Relaxed structures: Pm-3n Nb3Ge(110) on F-43m BN(110)

1 cell of Nb3Ge(110) on 4 of BN(110), with [001] along [1-10]; the film is strained by −0.5% and −0.5% in the plane and +0.5% along its normal. The learned potential PET-MAD placed the film on the substrate, for up to three pairs of terminations. DFT then relaxed up to 6 Å on each side of the interface, with the rest of the substrate held and the rest of the film rigid, and the same atoms of each slab alone.

The interface (44 B, 8 Ge, 44 N and 24 Nb atoms), relaxed in r2SCAN+rVV10:
120
Lattice="5.1061 0 0 0 7.2211 0 0 0 40.96" pbc="T T F"
N 1.276 2.765 6.655
N 3.829 2.765 6.655
N 1.276 6.375 6.655
N 3.829 6.375 6.655
B 2.553 3.421 6.874
B 5.106 3.421 6.874
B 2.553 7.031 6.874
B 5.106 7.031 6.874
N 0 0.923 7.896
N 2.553 0.923 7.896
B 1.276 1.801 7.878
B 3.829 1.801 7.878
N 0 4.534 7.896
N 2.553 4.534 7.896
B 1.276 5.412 7.878
B 3.829 5.412 7.878
N 1.276 2.706 9.203
N 3.829 2.706 9.203
B 0 3.607 9.219
B 2.553 3.607 9.219
N 1.276 6.317 9.203
N 3.829 6.317 9.203
B 0 7.217 9.219
B 2.553 7.217 9.219
N 0 0.903 10.471
N 2.553 0.903 10.471
B 1.276 1.805 10.471
B 3.83 1.805 10.471
N 0 4.513 10.471
N 2.553 4.513 10.471
B 1.276 5.416 10.471
B 3.83 5.416 10.471
B 0 0 11.748
B 2.553 0 11.748
N 1.276 2.708 11.748
N 3.83 2.708 11.748
B 0 3.611 11.748
B 2.553 3.611 11.748
N 1.276 6.319 11.748
N 3.83 6.319 11.748
N 0 0.903 13.024
N 2.553 0.903 13.024
B 1.276 1.805 13.024
B 3.83 1.805 13.024
N 0 4.513 13.024
N 2.553 4.513 13.024
B 1.276 5.416 13.024
B 3.83 5.416 13.024
B 0 0 14.301
B 2.553 0 14.301
N 1.276 2.708 14.301
N 3.83 2.708 14.301
B 0 3.611 14.301
B 2.553 3.611 14.301
N 1.276 6.319 14.301
N 3.83 6.319 14.301
N 0 0.903 15.578
N 2.553 0.903 15.578
B 1.276 1.805 15.578
B 3.83 1.805 15.578
N 0 4.513 15.578
N 2.553 4.513 15.578
B 1.276 5.416 15.578
B 3.83 5.416 15.578
N 1.274 6.309 16.836
B 2.551 7.215 16.835
B 5.105 7.215 16.832
N 1.281 2.712 16.862
N 3.825 2.712 16.862
B 2.553 3.609 16.858
B 5.106 3.605 16.863
N 3.828 6.314 16.851
N 0.006 0.946 18.119
N 2.549 0.912 18.109
B 1.266 5.381 18.117
B 3.825 5.396 18.148
B 1.286 1.814 18.163
B 3.829 1.804 18.154
N 2.558 4.512 18.17
N 5.098 4.508 18.151
B 2.506 7.115 19.249
B 5.098 7.157 19.21
N 1.242 6.344 19.285
N 1.304 2.713 19.42
N 3.835 2.688 19.447
B 0.025 3.547 19.423
B 2.567 3.514 19.371
N 3.853 6.38 19.369
Nb 3.456 0.633 21.109
Nb 0.332 5.685 21.086
Nb 1.374 3.085 21.614
Nb 3.975 3.296 21.653
Nb 0.385 0.43 22.784
Nb 2.853 5.948 22.766
Ge 2.844 1.461 23.688
Ge 0.288 4.926 23.698
Nb 0.26 2.273 24.563
Nb 2.827 4.136 24.562
Nb 1.545 6.844 25.502
Nb 4.088 6.786 25.47
Nb 2.799 2.303 26.357
Nb 0.243 4.11 26.363
Ge 0.244 1.401 27.277
Ge 2.797 5.011 27.277
Nb 2.795 0.503 28.191
Nb 0.245 5.912 28.194
Nb 1.519 3.208 29.102
Nb 4.075 3.205 29.101
Nb 0.243 0.497 30.028
Nb 2.797 5.923 30.027
Ge 2.796 1.386 30.908
Ge 0.243 5.033 30.91
Nb 0.244 2.405 31.82
Nb 2.797 4.017 31.817
Nb 1.523 6.824 32.745
Nb 4.075 6.821 32.746
Nb 2.802 2.193 33.712
Nb 0.24 4.239 33.714
Ge 0.248 1.468 34.325
Ge 2.795 4.959 34.323

The strained slab of Pm-3n Nb3Ge(110) alone (8 Ge and 24 Nb atoms), relaxed in r2SCAN+rVV10:
32
Lattice="5.1061 0 0 0 7.2211 0 0 0 26.88" pbc="T T F"
Nb 2.832 0.785 6.808
Nb 0.279 5.72 6.808
Nb 1.557 3.251 7.713
Nb 4.11 3.253 7.713
Nb 0.279 0.507 8.324
Nb 2.832 5.997 8.324
Ge 2.832 1.429 9.457
Ge 0.279 5.074 9.459
Nb 0.279 2.348 10.322
Nb 2.831 4.156 10.321
Nb 1.556 6.863 11.216
Nb 4.109 6.862 11.216
Nb 2.834 2.348 12.113
Nb 0.278 4.155 12.119
Ge 0.279 1.446 13.033
Ge 2.833 5.056 13.033
Nb 2.831 0.548 13.947
Nb 0.281 5.957 13.95
Nb 4.11 3.25 14.857
Nb 1.555 3.254 14.858
Nb 0.278 0.542 15.784
Nb 2.833 5.968 15.783
Ge 2.831 1.431 16.664
Ge 0.278 5.079 16.666
Nb 0.279 2.45 17.576
Nb 2.833 4.062 17.573
Nb 1.558 6.869 18.501
Nb 4.11 6.867 18.502
Nb 2.837 2.238 19.468
Nb 0.276 4.284 19.47
Ge 0.284 1.513 20.081
Ge 2.831 5.004 20.079

The interface (44 B, 8 Ge, 44 N and 24 Nb atoms), relaxed in r2SCAN+rVV10:
120
Lattice="5.1061 0 0 0 7.2211 0 0 0 43.2" pbc="T T F"
N 1.276 2.765 7.514
N 3.829 2.765 7.514
N 1.276 6.375 7.514
N 3.829 6.375 7.514
B 2.553 3.421 7.733
B 5.106 3.421 7.733
B 2.553 7.031 7.733
B 5.106 7.031 7.733
B 1.276 1.801 8.737
B 3.829 1.801 8.737
B 1.276 5.412 8.737
B 3.829 5.412 8.737
N 0 0.923 8.755
N 2.553 0.923 8.755
N 0 4.534 8.755
N 2.553 4.534 8.755
N 1.276 2.706 10.062
N 3.829 2.706 10.062
B 0 3.607 10.078
B 2.553 3.607 10.078
N 1.276 6.317 10.062
N 3.829 6.317 10.062
B 0 7.217 10.078
B 2.553 7.217 10.078
N 0 0.903 11.33
N 2.553 0.903 11.33
B 1.276 1.805 11.33
B 3.83 1.805 11.33
N 0 4.513 11.33
N 2.553 4.513 11.33
B 1.276 5.416 11.33
B 3.83 5.416 11.33
B 0 0 12.607
B 2.553 0 12.607
N 1.276 2.708 12.607
N 3.83 2.708 12.607
B 0 3.611 12.607
B 2.553 3.611 12.607
N 1.276 6.319 12.607
N 3.83 6.319 12.607
N 0 0.903 13.883
N 2.553 0.903 13.883
B 1.276 1.805 13.883
B 3.83 1.805 13.883
N 0 4.513 13.883
N 2.553 4.513 13.883
B 1.276 5.416 13.883
B 3.83 5.416 13.883
B 0 0 15.16
B 2.553 0 15.16
N 1.276 2.708 15.16
N 3.83 2.708 15.16
B 0 3.611 15.16
B 2.553 3.611 15.16
N 1.276 6.319 15.16
N 3.83 6.319 15.16
N 0 0.903 16.436
N 2.553 0.903 16.436
B 1.276 1.805 16.436
B 3.83 1.805 16.436
N 0 4.513 16.436
N 2.553 4.513 16.436
B 1.276 5.416 16.436
B 3.83 5.416 16.436
B 0.008 0.001 17.704
B 2.549 0 17.71
N 1.277 2.71 17.722
N 3.826 2.707 17.7
B 2.553 3.602 17.713
B 5.104 3.603 17.706
N 1.28 6.313 17.706
N 3.83 6.32 17.707
N 0.006 0.921 18.982
N 2.548 0.915 19
B 1.267 1.809 19.034
B 3.821 1.797 18.989
N 2.558 4.518 19.026
N 5.095 4.519 18.985
B 1.279 5.398 19.003
B 3.836 5.408 18.968
N 3.802 2.653 20.239
B 2.544 3.475 20.206
B 5.048 3.541 20.192
N 1.298 6.353 20.203
N 3.883 6.363 20.222
B 0.045 7.182 20.168
B 2.562 7.153 20.195
N 1.241 2.767 20.288
Ge 4.329 5.098 21.795
Nb 3.869 0.983 22.069
Nb 1.724 6.053 22.28
Nb 0.73 2.942 22.48
Nb 2.958 3.624 23.408
Nb 1.784 0.749 24.014
Nb 4.351 6.342 24.061
Ge 4.311 1.763 24.954
Ge 1.774 5.429 25.082
Nb 1.72 2.62 25.836
Nb 4.314 4.484 25.857
Nb 0.487 7.204 26.796
Nb 3.032 7.212 26.805
Nb 4.322 2.692 27.682
Nb 1.766 4.5 27.688
Ge 1.767 1.791 28.601
Ge 4.321 5.401 28.601
Nb 4.319 0.893 29.515
Nb 1.769 6.301 29.518
Nb 0.492 3.597 30.404
Nb 3.043 3.6 30.404
Nb 1.766 0.871 31.347
Nb 4.321 6.28 31.369
Ge 4.32 1.801 32.186
Ge 1.767 5.411 32.183
Nb 1.768 2.78 33.11
Nb 4.321 4.433 33.289
Nb 0.498 0.007 33.999
Nb 3.032 0.021 33.996
Nb 1.769 4.563 34.87
Nb 4.32 2.454 34.954
Ge 1.767 1.87 35.627

The strained slab of Pm-3n Nb3Ge(110) alone (8 Ge and 24 Nb atoms), relaxed in r2SCAN+rVV10:
32
Lattice="5.1061 0 0 0 7.2211 0 0 0 28" pbc="T T F"
Ge 4.152 5.691 6.929
Nb 1.599 6.29 7.643
Nb 4.154 1.194 7.742
Nb 0.318 3.881 8.609
Nb 2.878 3.875 8.606
Nb 1.599 1.115 9.299
Nb 4.152 6.657 9.464
Ge 4.152 2.08 10.407
Ge 1.599 5.696 10.381
Nb 1.6 2.958 11.267
Nb 4.151 4.773 11.28
Nb 0.33 0.276 12.177
Nb 2.867 0.277 12.176
Nb 4.154 2.988 13.08
Nb 1.598 4.796 13.086
Ge 1.599 2.086 13.999
Ge 4.152 5.696 13.999
Nb 4.15 1.189 14.913
Nb 1.6 6.597 14.916
Nb 0.324 3.893 15.802
Nb 2.875 3.896 15.802
Nb 1.597 1.167 16.745
Nb 4.152 6.576 16.767
Ge 4.151 2.097 17.584
Ge 1.598 5.706 17.581
Nb 1.599 3.076 18.508
Nb 4.153 4.729 18.687
Nb 0.33 0.303 19.397
Nb 2.863 0.316 19.393
Nb 1.6 4.859 20.268
Nb 4.152 2.75 20.352
Ge 1.598 2.166 21.024

The interface (44 B, 8 Ge, 44 N and 24 Nb atoms), relaxed in r2SCAN+rVV10:
120
Lattice="5.1061 0 0 0 7.2211 0 0 0 40.96" pbc="T T F"
N 1.276 2.765 6.686
N 3.829 2.765 6.686
N 1.276 6.375 6.686
N 3.829 6.375 6.686
B 2.553 3.421 6.905
B 5.106 3.421 6.905
B 2.553 7.031 6.905
B 5.106 7.031 6.905
N 0 0.923 7.927
N 2.553 0.923 7.927
B 1.276 1.801 7.909
B 3.829 1.801 7.909
N 0 4.534 7.927
N 2.553 4.534 7.927
B 1.276 5.412 7.909
B 3.829 5.412 7.909
N 1.276 2.706 9.234
N 3.829 2.706 9.234
N 1.276 6.317 9.234
N 3.829 6.317 9.234
B 0 3.607 9.25
B 2.553 3.607 9.25
B 0 7.217 9.25
B 2.553 7.217 9.25
N 0 0.903 10.502
N 2.553 0.903 10.502
B 1.276 1.805 10.502
B 3.83 1.805 10.502
N 0 4.513 10.502
N 2.553 4.513 10.502
B 1.276 5.416 10.502
B 3.83 5.416 10.502
B 0 0 11.779
B 2.553 0 11.779
N 1.276 2.708 11.779
N 3.83 2.708 11.779
B 0 3.611 11.779
B 2.553 3.611 11.779
N 1.276 6.319 11.779
N 3.83 6.319 11.779
N 0 0.903 13.056
N 2.553 0.903 13.056
B 1.276 1.805 13.056
B 3.83 1.805 13.056
N 0 4.513 13.056
N 2.553 4.513 13.056
B 1.276 5.416 13.056
B 3.83 5.416 13.056
B 0 0 14.332
B 2.553 0 14.332
N 1.276 2.708 14.332
N 3.83 2.708 14.332
B 0 3.611 14.332
B 2.553 3.611 14.332
N 1.276 6.319 14.332
N 3.83 6.319 14.332
N 0 0.903 15.609
N 2.553 0.903 15.609
B 1.276 1.805 15.609
B 3.83 1.805 15.609
N 0 4.513 15.609
N 2.553 4.513 15.609
B 1.276 5.416 15.609
B 3.83 5.416 15.609
B 2.556 0.002 16.882
B 5.097 0.002 16.882
N 1.277 2.693 16.886
N 3.831 2.71 16.888
B 0.01 3.608 16.88
B 2.544 3.607 16.88
N 1.273 6.337 16.874
N 3.827 6.323 16.878
N 0.013 4.53 18.143
N 2.54 4.53 18.143
B 1.276 5.431 18.139
N 2.564 0.903 18.196
N 5.091 0.902 18.198
B 1.274 1.783 18.199
B 3.828 1.808 18.165
B 3.829 5.401 18.163
N 1.273 2.71 19.41
N 3.829 2.825 19.43
B 0.05 3.579 19.363
B 2.5 3.575 19.361
N 3.83 6.255 19.433
N 1.276 6.358 19.421
B 2.591 7.114 19.394
B 5.068 7.115 19.397
Ge 3.829 1.434 21.049
Ge 1.275 5.118 21.032
Nb 3.828 4.344 21.246
Nb 1.275 2.155 21.608
Nb 0.035 6.921 22.689
Nb 2.515 6.921 22.688
Nb 3.828 2.511 23.419
Nb 1.275 4.103 23.512
Ge 1.276 1.51 24.473
Ge 3.828 5.102 24.452
Nb 3.828 0.58 25.268
Nb 1.276 6 25.295
Nb -0.001 3.302 26.224
Nb 2.55 3.305 26.225
Nb 1.274 0.597 27.136
Nb 3.829 6.01 27.13
Ge 3.828 1.497 28.05
Ge 1.274 5.108 28.05
Nb 1.276 2.398 28.967
Nb 3.826 4.211 28.964
Nb 0 6.913 29.857
Nb 2.551 6.915 29.858
Nb 3.828 2.387 30.816
Nb 1.274 4.224 30.819
Ge 1.275 1.489 31.596
Ge 3.828 5.121 31.595
Nb 3.829 0.53 32.709
Nb 1.275 6.084 32.707
Nb 2.551 3.316 33.368
Nb 5.097 3.3 33.365
Nb 1.278 0.761 34.281
Nb 3.827 5.853 34.284

The strained slab of Pm-3n Nb3Ge(110) alone (8 Ge and 24 Nb atoms), relaxed in r2SCAN+rVV10:
32
Lattice="5.1061 0 0 0 7.2211 0 0 0 26.88" pbc="T T F"
Ge 3.836 1.795 6.822
Ge 1.283 5.116 6.822
Nb 1.283 2.44 7.425
Nb 3.837 4.47 7.424
Nb 0.007 7.066 8.311
Nb 2.56 7.066 8.311
Nb 3.837 2.662 9.332
Nb 1.283 4.248 9.332
Ge 1.283 1.624 10.226
Ge 3.837 5.285 10.225
Nb 3.836 0.73 11.089
Nb 1.284 6.18 11.088
Nb 0.008 3.454 12.021
Nb 2.558 3.457 12.022
Nb 1.282 0.749 12.933
Nb 3.837 6.162 12.927
Ge 3.836 1.649 13.846
Ge 1.282 5.261 13.847
Nb 1.284 2.55 14.764
Nb 3.834 4.363 14.76
Nb 0.008 7.065 15.654
Nb 2.559 7.067 15.654
Nb 3.836 2.539 16.613
Nb 1.282 4.376 16.615
Ge 1.283 1.641 17.392
Ge 3.836 5.273 17.392
Nb 3.837 0.682 18.506
Nb 1.283 6.236 18.503
Nb 2.559 3.468 19.164
Nb 5.105 3.452 19.162
Nb 1.286 0.913 20.077
Nb 3.836 6.005 20.081
